Relaxed structures from a DFT study of an O vacancy near the interface of amorphous HfO2 on amorphous InGa3Zn2O8

They can include metastable forms and reference structures, such as a clean host or a free molecule. Learned potentials proposed many of the starting structures, and made any amorphous part.

A periodic cell (Ga60Hf80In20O319Zn40, charge +2), relaxed in HSE06:
519
Lattice="11 11 0 -11 11 0 0 0 25.96" pbc="T T T"
O -4.699 8.369 0.021
Ga 0.807 4.856 0.222
Ga 0.853 15.854 0.251
O 0.622 1.346 0.39
O 0.617 12.365 0.386
Ga -9.194 9.347 0.59
Ga 1.798 9.354 0.571
O 4.477 5.76 0.67
O -6.734 10.991 0.661
O 4.274 10.997 0.673
O 4.496 16.753 0.732
O 0.484 8.085 0.845
O 0.627 18.963 0.791
O -7.54 8.473 0.924
O 3.448 8.456 0.881
O -0.762 5.853 0.969
Zn 4.743 12.906 1.009
O -0.736 16.837 0.972
In -1.29 2.454 1.109
Zn -6.278 12.869 1.071
In -1.245 13.427 1.121
O -3.313 10.006 1.29
O 7.657 9.998 1.312
O -3.786 16.756 1.537
O 1.805 5.524 1.671
O -3.837 5.86 1.726
Zn 7.071 7.923 1.742
Zn -3.727 11.872 1.712
Zn 7.247 11.879 1.715
O 1.825 16.486 1.727
Zn -3.948 7.964 1.817
In -1.239 9.808 1.85
In 9.72 9.867 1.861
O -10.025 10.346 1.938
O 1.028 10.381 1.942
Ga -6.517 9.774 2.105
Ga 4.502 9.775 2.095
Zn -5.275 15.576 2.092
Zn 5.706 15.578 2.121
Ga -9.64 12.292 2.151
Ga 1.393 12.291 2.155
O -7.889 13.023 2.21
O 3.138 13.026 2.198
O -4.801 13.609 2.156
O 6.207 13.62 2.152
Ga 0.493 6.783 2.283
O -2.009 7.809 2.349
Ga 0.507 17.758 2.303
O -1.986 18.803 2.268
O 0.566 3.041 2.396
In 3.454 6.78 2.421
O 0.578 14.03 2.403
O -1.659 11.848 2.475
O 9.316 11.89 2.492
O -2.127 14.697 2.544
Ga -2.115 16.572 2.481
In 3.458 17.769 2.469
O -2.126 3.728 2.564
Ga -2.128 5.609 2.554
Zn 2.604 3.852 2.703
O 5.231 8.064 2.827
Zn 2.634 14.831 2.751
O -5.794 8.081 2.878
O -5.263 11.046 2.991
O 5.749 11.056 3
O 1.715 7.863 3.13
O 1.697 18.855 3.162
O 4.226 4.934 3.33
O 4.226 15.92 3.389
O -7.706 10.168 3.453
O 3.332 10.152 3.466
O -0.426 5.802 3.56
Zn -3.447 13.829 3.646
O -0.45 16.787 3.566
Ga -9.532 9.658 3.736
Ga 1.497 9.659 3.733
Zn -6.998 11.988 3.738
Zn 4.033 11.992 3.725
Zn 7.547 13.857 3.65
Ga 0.156 4.08 3.903
Ga 0.164 15.071 3.907
O -0.711 9.636 3.979
O -0.751 20.639 3.978
O -9.861 11.74 4.073
O 1.163 11.748 4.083
O -2.915 17.076 4.173
O -2.834 6.061 4.305
O 1.897 4.31 4.548
In -1.962 7.96 4.508
Ga -4.279 10.644 4.47
Ga 6.732 10.648 4.477
In -0.924 11.781 4.515
In 10.062 11.799 4.528
In -1.979 18.94 4.454
O 1.888 15.293 4.586
Ga -5.569 7.873 4.73
Ga 5.43 7.874 4.694
O -3.918 8.883 4.679
O 7.081 8.882 4.66
O 3.482 6.926 4.854
O -3.001 11.969 4.924
O 8.002 11.971 4.948
O 3.46 17.912 4.884
O -0.75 2.961 5.043
O -0.761 13.955 5.031
Ga 3.464 5.084 5.142
O -4.437 14.586 5.057
O 6.578 14.578 5.092
Ga 3.459 16.072 5.183
O -7.353 12.948 5.296
O 3.666 12.953 5.287
Ga -3.797 16.204 5.501
Ga -3.793 5.193 5.565
O 1.615 9.304 5.584
O 1.591 20.31 5.59
O -5.119 6.431 5.731
O 5.893 6.445 5.708
O -5.149 11.223 5.979
O 5.862 11.226 5.986
In -9.122 12.21 6.038
In 1.901 12.214 6.037
Ga 2.773 8.036 6.124
Ga 2.747 19.038 6.132
Zn -5.961 13.911 6.155
Zn 5.052 13.898 6.179
O -6.438 8.692 6.343
O 4.581 8.691 6.334
O -1.286 18.876 6.408
O -1.263 7.889 6.452
O -0.202 11.299 6.548
O -0.212 0.31 6.556
Zn 0.032 9.293 6.708
Zn -0.015 20.301 6.687
Ga -0.556 3.389 6.816
O 4.061 4.544 6.812
Ga -3.58 12.094 6.76
Ga 7.431 12.086 6.781
Ga -0.55 14.393 6.8
O 4.063 15.526 6.846
Ga -6.268 10.369 7.132
Ga 4.749 10.363 7.131
O -3.038 16.187 7.201
O 1.035 2.608 7.332
O -0.45 5.137 7.275
O -3.046 5.171 7.272
O 1.033 13.602 7.326
O -0.452 16.135 7.285
Zn -5.345 7.229 7.43
Zn 5.672 7.232 7.41
O -7.982 10.994 7.4
O 3.037 10.989 7.398
O -4.701 13.33 7.544
O -1.929 13.319 7.535
O -1.92 2.313 7.571
Ga -1.872 6.601 7.616
O 6.308 13.315 7.577
Ga -1.876 17.607 7.601
O 2.068 7.422 7.701
O 2.046 18.425 7.711
O 8.301 10.741 7.784
O -2.708 10.755 7.766
O -3.586 7.635 8.21
O 7.412 7.633 8.237
Ga 9.899 11.637 8.2
Ga -1.103 11.653 8.159
Zn 0.94 5.891 8.253
Zn 0.929 16.889 8.273
O -5.223 10.382 8.623
O 5.784 10.384 8.628
In -3.313 14.622 8.618
In -3.312 3.594 8.678
Ga 4.206 4.677 8.748
O 0.451 9.773 8.66
O 0.401 20.799 8.66
Ga -3.538 9.396 8.838
Ga 4.211 15.668 8.779
O -6.454 6.647 8.9
O 4.554 6.656 8.879
Ga 7.454 9.401 8.873
Ga -8.806 10.328 8.914
Ga 2.224 10.332 8.92
Zn 1.788 2.635 9.029
Zn 1.782 13.647 9.025
O -0.785 6.874 9.2
Zn 5.459 12.549 9.199
Zn -5.561 12.59 9.18
O -7.23 13.891 9.155
O 3.769 13.883 9.172
O -0.801 17.896 9.193
Ga 2.867 7.386 9.447
O -4.976 15.643 9.528
Ga 2.849 18.389 9.453
O 2.381 5.453 9.577
O -7.539 9.17 9.572
O 3.472 9.171 9.614
O 6.021 15.627 9.568
O 2.366 16.469 9.601
Ga -0.243 8.663 10.002
O -9.048 11.762 9.993
O 1.971 11.781 9.974
O -1.077 11.979 9.978
O 9.89 11.977 10.026
O -3.808 13.05 10.024
Ga -0.278 19.677 10.008
O -2.018 9.29 10.094
O 8.954 9.3 10.138
O 7.183 13.038 10.086
In -4.681 6.628 10.205
In 6.323 6.642 10.195
O -2.121 4.143 10.443
O -2.117 15.168 10.375
O -4.554 8.815 10.462
O 6.441 8.828 10.501
O 1.359 7.796 10.607
Ga -6.106 9.903 10.626
O 1.336 18.838 10.61
Ga -1.433 5.853 10.666
Ga 4.885 9.892 10.692
O 1.102 14.154 10.75
Ga -1.444 16.867 10.659
O 1.107 3.135 10.757
O -6.186 11.726 10.76
O 4.825 11.715 10.79
Ga -2.665 11.952 10.948
Ga 8.306 11.925 11.027
Zn -10.54 11.419 11.121
Zn 0.482 11.441 11.101
O -2.844 6.837 11.159
In -7.706 12.987 11.25
In 3.306 12.998 11.235
O -2.854 17.845 11.182
Ga 1.828 4.794 11.363
Ga 1.827 15.803 11.39
Zn -3.756 14.475 11.459
Zn 7.23 14.466 11.547
Ga -3.015 8.783 11.64
O 3.505 4.016 11.709
O -0.003 5.338 11.681
Ga 7.969 8.777 11.705
O 3.51 15.023 11.716
O -0.024 16.349 11.688
O 5.036 6.733 11.838
O 0.138 9.589 11.845
O -5.919 6.675 11.877
O 0.076 20.591 11.88
In -0.739 3.149 12.029
In -0.723 14.17 12.029
O -3.259 10.678 12.125
O 7.731 10.655 12.225
O -6.448 9.407 12.347
O 4.583 9.432 12.428
O -2.624 13.119 12.432
Ga 4.68 5.113 12.486
Ga 1.163 8.019 12.498
O 8.326 13.092 12.509
Ga 4.706 16.065 12.543
Ga 1.122 19.042 12.505
O -0.088 1.256 12.785
O 2.136 6.308 12.844
O -0.042 12.277 12.772
O -4.741 15.239 12.817
O 2.114 17.336 12.843
O 2.766 11.957 12.943
O -8.227 11.976 12.979
O 6.21 15.113 12.952
Zn -5.295 8.087 13.161
Zn 5.701 8.068 13.203
O -3.385 8.262 13.338
O 1.241 14.712 13.332
O 1.223 3.679 13.353
O -0.386 7.405 13.412
O 7.617 8.212 13.41
O -0.407 18.41 13.445
Zn -0.55 10.403 13.451
Zn 10.342 10.405 13.485
Zn -7.568 10.212 13.569
Zn 3.446 10.242 13.63
O -1.338 4.246 13.769
O -1.324 15.25 13.795
Hf 0.267 5.51 13.859
Hf 0.27 16.531 13.874
Hf -3.549 11.731 13.967
Hf 1.411 1.877 14.13
O 2.127 8.611 14.075
Hf 7.377 11.78 14.086
Hf 1.47 12.914 14.11
O 2.105 19.648 14.056
O -5.257 12.96 14.275
O 4.375 5.225 14.364
O 4.332 16.256 14.401
Zn -2.086 7.443 14.502
Zn -2.099 18.364 14.571
Hf 3.204 6.897 14.724
O -2.012 10.635 14.678
O 5.668 13.007 14.676
Hf 3.195 17.942 14.706
O 8.906 10.664 14.763
Hf -5.124 14.947 14.827
O -6.076 7.98 14.94
O 4.945 7.913 14.991
Hf 5.8 15.015 15.015
O -10.452 10.915 15.101
O 0.61 10.924 15.092
O -4.827 10.626 15.207
O 6.123 10.603 15.301
O -2.622 13.073 15.317
O 8.354 13.118 15.341
O 1.68 5.662 15.375
O 1.69 16.693 15.384
O 3.35 10.546 15.55
O -7.616 10.558 15.495
O 2.9 13.364 15.529
O -3.622 5.037 15.572
O -0.892 5.921 15.611
O -8.226 13.231 15.628
O 0.104 13.376 15.62
O -3.641 15.935 15.642
O -0.874 16.895 15.645
O 0.08 2.373 15.661
Hf -1.794 4.024 15.785
Hf -6.331 12.091 15.808
Hf -1.656 14.92 15.813
O -3.05 7.895 16.136
Hf -9.356 9.545 16.146
Hf -1.103 11.822 16.081
Hf 9.849 11.87 16.137
Hf 4.599 12 16.11
Hf 1.606 9.482 16.162
O -3.084 18.696 16.279
Hf -4.836 8.849 16.416
Hf 6.156 8.847 16.459
O -5.866 14.231 16.537
O 2.725 7.681 16.621
O 2.708 18.716 16.602
O 0.007 8.129 16.689
O 0.011 19.142 16.694
O 5.44 14.89 17.001
O -0.06 4.156 17.135
Hf 0.673 6.22 17.062
O 0.079 15.138 17.133
Hf 0.726 17.242 17.09
Hf 1.713 3.023 17.195
Hf 1.858 14.043 17.174
O -5.529 7.084 17.445
O -0.849 10.388 17.484
O 10.144 10.413 17.534
O -5.415 11.939 17.547
O 5.493 7.127 17.576
O 5.933 12.167 17.623
Hf -3.861 16.786 17.603
O -2.546 4.275 17.685
Hf -1.858 8.507 17.713
O -2.338 15.386 17.66
Hf -1.795 19.549 17.748
Hf -4.135 5.593 17.769
O -3.47 9.762 17.822
O -1.609 1.829 17.919
O 7.52 9.714 17.85
O 2.166 10.122 17.896
O -8.821 10.249 17.871
O -1.478 12.853 17.87
O 3.52 12.91 17.906
O 2.146 4.894 18.016
O 4.966 9.625 17.976
O 2.256 15.859 18.044
O -5.958 9.484 18.088
O -7.747 13.223 18.27
Hf -7.271 7.978 18.437
O 0.847 1.753 18.531
Hf 3.717 8.011 18.457
O 1.061 12.808 18.527
Hf -5.796 13.717 18.538
O -2.775 6.876 18.661
O -2.669 17.905 18.731
Hf 5.295 13.833 18.8
Hf -1.01 3.643 18.915
O -0.263 5.818 18.921
Hf -0.893 14.634 18.936
O -4.686 15.489 18.897
O 1.684 7.538 19.015
O -0.201 16.766 18.957
O 1.679 18.514 18.985
Hf -4.638 10.844 19.203
Hf 6.425 10.932 19.224
Hf -0.96 11.402 19.241
Hf 2.687 11.517 19.301
Hf 10.098 11.463 19.267
Hf -8.375 11.571 19.35
O 6.081 15.75 19.4
O -0.865 8.48 19.534
O -4.12 12.925 19.509
O -0.81 19.481 19.543
O 3.825 6.355 19.75
O 3.855 17.412 19.696
O 6.92 13.08 19.812
Hf 1.699 5.643 19.912
Hf 1.795 16.629 19.943
O -6.418 11.914 20.021
O 4.639 11.918 19.987
O -7.776 9.377 20.107
O 3.258 9.411 20.098
O -2.651 10.759 20.105
O 8.371 10.797 20.111
O 0.77 10.821 20.172
O 0.679 3.911 20.295
O -2.187 4.554 20.258
O -10.178 10.866 20.261
O -2.2 15.47 20.259
Hf -1.568 6.534 20.423
O 4.207 14.442 20.444
O 0.756 14.897 20.353
Hf -1.495 17.525 20.437
O -1.173 2.104 20.513
Hf 0.964 8.801 20.507
O -1.084 13.039 20.463
Hf 1.021 19.807 20.517
O -6.161 14.486 20.552
Hf -3.925 14.52 20.728
O -4.862 9.769 20.974
O 6.15 9.777 20.976
O 2.394 12.598 21.119
O -8.567 12.844 21.144
Hf 4.75 16.311 21.199
O 0.376 6.845 21.276
O -2.951 7.72 21.324
Hf 7.612 14.254 21.292
O 0.445 17.849 21.284
O -2.911 18.733 21.314
Hf 4.544 5.454 21.43
Hf 0.583 13.241 21.497
Hf 0.548 2.34 21.558
O 2.507 5.512 21.794
Hf -2.888 9.66 21.823
Hf 8.13 9.666 21.818
O -4.439 16.159 21.784
O 2.66 16.634 21.779
Hf -6.624 9.061 21.866
Hf 4.344 9.135 21.872
O -0.716 20.529 21.936
O -4.365 4.911 21.984
O -5.708 7.2 22.006
O -0.741 9.517 21.956
Hf -6.715 12.991 21.968
Hf 4.216 13.034 22.005
O 5.21 7.275 22.105
O 2.258 8.453 22.161
O 2.273 19.519 22.211
O -4.541 13.273 22.425
O -1.836 16.738 22.375
O -1.875 5.729 22.46
O -6.757 10.999 22.545
O 6.221 13.16 22.515
O 4.206 11.017 22.558
Hf -3.765 6.684 22.934
O 4.226 14.98 22.912
Hf -3.732 17.721 22.923
O -2.332 2.843 22.972
O -6.79 14.945 22.956
Hf 1.556 6.805 23.09
O 0.285 14.458 23.085
Hf 1.658 17.841 23.093
O 0.466 0.95 23.231
O 0.427 3.498 23.15
O 0.408 11.959 23.24
O -3.781 8.707 23.505
O 7.268 8.701 23.52
O -2.347 10.807 23.52
O 8.688 10.774 23.525
Hf -0.35 10.171 23.765
Hf -0.329 21.176 23.751
Hf -1.392 4.416 23.898
Hf -1.198 15.626 23.865
O 0.285 8.219 23.988
O -6.717 8.929 24.015
O 4.255 8.981 24.037
O 3.099 12.743 24.04
O 0.251 19.208 23.97
O -7.842 12.71 24.093
O 3.124 6.372 24.334
O 5.826 5.957 24.427
Hf 7.077 13.23 24.423
O -2.959 14.836 24.422
O 3.102 17.389 24.422
O 0.292 5.814 24.547
O -5.223 5.974 24.462
Hf -4.117 13.16 24.458
Hf -7.146 10.847 24.581
Hf 3.88 10.902 24.589
O 0.346 16.844 24.559
Hf 1.248 2.204 24.683
O -2.526 6.548 24.723
O -4.971 11.287 24.678
O 6.055 11.332 24.696
Hf 1.21 13.219 24.678
O -2.42 17.439 24.693
Hf 4.062 4.528 24.845
Hf 4.118 15.503 24.795
O -9.114 10.254 24.97
O 1.886 10.298 24.973
O -3.006 3.945 25.086
Hf -3.521 9.928 25.148
Hf 7.49 10.004 25.164
Hf 4.66 7.484 25.314
Hf -0.845 7.368 25.423
Hf -6.368 7.464 25.368
O 5.379 14.017 25.415
O 2.277 14.861 25.443
O -0.363 3.507 25.544
O 2.284 3.849 25.498
O -1.433 9.42 25.509
O -5.614 14.045 25.471
O -0.384 14.552 25.549
Hf -0.82 18.43 25.469
Zn -3.752 16.312 25.648
O -1.388 20.439 25.566
Zn -3.827 5.509 25.822
O 6.312 8.382 25.941
O 8.192 12.304 25.89
O -2.862 12.464 25.912
